Relaxed structures: InAs0.5Sb0.5/In0.3125Ga0.6875Sb on Al0.5625Ga0.4375Sb(001)

Each layer is strained to the substrate's lattice, and an alloy is one quasirandom cell.

Bulk InAs0.5Sb0.5, strained in its (001) plane (InAs0.5Sb0.5), relaxed in r2SCAN+rVV10:
{"group": "C2", "cell": {"a": 12.28, "b": 12.28, "c": 12.956, "beta": 90.0}, "sites": [["As", "4c", 0.1197, 0.1253, 0.6297], ["As", "4c", 0.1214, 0.1248, 0.1208], ["As", "4c", 0.1251, 0.8797, 0.8793], ["As", "4c", 0.1256, 0.3702, 0.8797], ["In", "2a", 0, 0.249, 0], ["In", "2a", 0, 0.7623, 0], ["In", "2b", 0, 0.2388, 0.5], ["In", "2b", 0, 0.7492, 0.5], ["In", "4c", 0.0049, 0.0055, 0.7583], ["In", "4c", 0.0068, 0.4935, 0.7588], ["In", "4c", 0.2382, 0.2499, 0.7498], ["In", "4c", 0.2434, 0.0063, 0.5094], ["In", "4c", 0.2446, 0.9947, 0.0079], ["In", "4c", 0.2498, 0.2505, 0.2329], ["Sb", "4c", 0.1251, 0.3713, 0.3707], ["Sb", "4c", 0.1255, 0.8788, 0.3715], ["Sb", "4c", 0.1283, 0.6252, 0.1213], ["Sb", "4c", 0.1299, 0.6247, 0.6292]]}

Bulk In0.3125Ga0.6875Sb, strained in its (001) plane (11 Ga, 5 In and 16 Sb atoms), relaxed in r2SCAN+rVV10:
32
Lattice="8.6833 0 0 0 8.6833 0 0 0 12.6774" pbc="T T T"
In 0.011 4.379 0.789
Ga 4.336 4.389 0.792
In 0.013 8.641 0.791
In 4.332 8.654 0.794
Sb 6.427 4.447 2.391
Sb 2.257 4.344 2.461
Sb 6.515 8.579 2.485
Sb 2.172 0.005 2.554
Ga 2.191 2.195 4.048
In 6.503 2.195 4.03
Ga 2.187 6.494 4.038
Ga 6.497 6.487 4.037
Sb 4.355 6.509 5.572
Sb 8.669 6.493 5.55
Sb 0.085 2.182 5.652
Sb 4.264 2.172 5.674
Ga 4.345 4.373 7.131
Ga 8.679 4.37 7.131
Ga 4.344 8.649 7.131
Ga 8.679 8.647 7.131
Sb 2.172 4.433 8.611
Sb 2.183 8.584 8.633
Sb 6.494 0.001 8.69
Sb 6.509 4.342 8.668
In 2.191 2.181 10.234
Ga 6.484 2.188 10.228
Ga 2.192 6.493 10.217
Ga 6.49 6.497 10.219
Sb 0.014 6.51 11.685
Sb 8.588 2.167 11.8
Sb 4.326 6.435 11.779
Sb 4.428 2.265 11.894

A superlattice of the two layers (14 As, 15 Ga, 33 In and 34 Sb atoms), relaxed in r2SCAN:
96
Lattice="8.6833 0 0 0 8.6833 0 0 0 38.4486" pbc="T T T"
In 0.021 0.001 0.871
In 8.627 4.334 0.856
In 4.413 4.364 0.897
In 4.317 8.658 0.963
As 6.54 0.013 2.412
As 6.537 4.322 2.449
As 2.138 0.005 2.47
Sb 2.16 4.353 2.529
In 6.578 6.522 3.924
In 6.524 2.154 3.992
In 2.166 2.063 4.121
In 2.081 6.64 4.101
As 4.384 2.114 5.576
As 8.646 2.137 5.583
As 8.618 6.558 5.598
Sb 4.384 6.545 5.653
In 8.669 4.345 7.049
In 8.595 0.012 7.164
In 4.342 4.204 7.171
In 4.45 0.117 7.294
As 6.565 0.06 8.837
Sb 2.122 4.292 8.845
Sb 2.139 0.042 8.857
Sb 6.549 4.313 8.852
In 6.52 6.641 10.396
In 6.613 2.073 10.522
In 2.176 6.506 10.525
In 2.045 2.168 10.653
Sb 4.375 2.137 12.187
As 8.623 2.105 12.216
Sb 4.394 6.571 12.194
Sb 8.642 6.562 12.2
In 8.56 4.236 13.736
In 8.671 0.093 13.927
In 4.488 4.349 13.852
In 4.342 0.02 13.992
Sb 2.145 4.307 15.353
As 6.52 0.043 15.498
As 2.153 0.071 15.473
As 6.563 4.309 15.452
In 6.586 6.502 16.94
In 2.079 6.581 16.938
In 2.195 2.146 17.11
In 6.497 2.194 17.059
As 0.005 6.529 18.524
As 8.678 2.161 18.566
Sb 4.317 6.431 18.591
As 4.352 2.265 18.66
In 0.032 4.358 20.037
In 4.331 0.076 20.144
Ga 4.307 4.27 20.132
In 0.016 8.671 20.066
Sb 6.446 4.4 21.666
Sb 2.231 4.317 21.788
Sb 6.537 8.61 21.792
Sb 2.153 0.014 21.873
Ga 2.189 6.489 23.337
Ga 6.495 6.473 23.292
Ga 2.165 2.184 23.385
In 6.528 2.199 23.364
Sb 8.66 6.487 24.839
Sb 4.365 6.499 24.861
Sb 0.084 2.177 25.004
Sb 4.266 2.166 24.977
Ga 4.348 4.367 26.433
Ga 8.678 4.381 26.447
Ga 4.348 8.639 26.431
Ga 8.677 8.628 26.445
Sb 2.176 4.431 27.919
Sb 2.187 8.575 27.941
Sb 6.508 4.342 27.981
Sb 6.494 8.675 28.003
In 2.189 2.177 29.546
Ga 6.486 2.184 29.54
Ga 2.195 6.485 29.526
Ga 6.492 6.494 29.535
Sb 0.018 6.503 31.001
Sb 8.587 2.168 31.121
Sb 4.327 6.429 31.087
Sb 4.429 2.266 31.207
In 0.004 4.38 32.797
Ga 4.344 4.394 32.785
In 0.027 8.635 32.786
In 4.326 8.647 32.774
Sb 6.42 4.456 34.408
Sb 2.267 4.346 34.451
Sb 6.512 8.56 34.457
Sb 2.184 0 34.554
Ga 2.209 2.2 36.039
In 6.479 2.169 36.001
Ga 2.194 6.487 36.044
Ga 6.493 6.506 36.062
Sb 0.08 2.178 37.58
Sb 4.347 6.527 37.597
Sb 8.682 6.499 37.551
Sb 4.266 2.155 37.675
